Relaxed crystal structures

Ti3Ru3BeGe2 (P-62m), relaxed in r2SCAN:
{"group": "P-62m", "cell": {"a": 6.697, "c": 3.169}, "sites": [["Ti", "3f", 0.3891, 0, 0], ["Ru", "3g", 0.7537, 0, 0.5], ["Be", "1a", 0, 0, 0], ["Ge", "2d", "1/3", "2/3", 0.5]]}

V3Mn3BeGe2 (P-62m), relaxed in r2SCAN:
{"group": "P-62m", "cell": {"a": 6.573, "c": 3.22}, "sites": [["V", "3f", 0.3847, 0, 0], ["Mn", "3g", 0.7583, 0, 0.5], ["Be", "1a", 0, 0, 0], ["Ge", "2d", "1/3", "2/3", 0.5]]}

Ti3Fe3BeGe2 (P-62m), relaxed in r2SCAN:
{"group": "P-62m", "cell": {"a": 6.396, "c": 3.379}, "sites": [["Ti", "3f", 0.3921, 0, 0], ["Fe", "3g", 0.7654, 0, 0.5], ["Be", "1a", 0, 0, 0], ["Ge", "2d", "1/3", "2/3", 0.5]]}

Ti3Ru3AlGe2 (P-62m), relaxed in r2SCAN:
{"group": "P-62m", "cell": {"a": 6.927, "c": 3.147}, "sites": [["Ti", "3f", 0.3974, 0, 0], ["Ru", "3g", 0.73, 0, 0.5], ["Al", "1a", 0, 0, 0], ["Ge", "2d", "1/3", "2/3", 0.5]]}

Ti3Ru3Ge2Si (P-62m), relaxed in r2SCAN:
{"group": "P-62m", "cell": {"a": 6.578, "c": 3.499}, "sites": [["Ti", "3f", 0.4085, 0, 0], ["Ru", "3g", 0.7537, 0, 0.5], ["Si", "1a", 0, 0, 0], ["Ge", "2d", "1/3", "2/3", 0.5]]}

Ti3Ru3Ge2P (P-62m), relaxed in r2SCAN:
{"group": "P-62m", "cell": {"a": 6.507, "c": 3.545}, "sites": [["Ti", "3f", 0.4074, 0, 0], ["Ru", "3g", 0.7585, 0, 0.5], ["P", "1a", 0, 0, 0], ["Ge", "2d", "1/3", "2/3", 0.5]]}
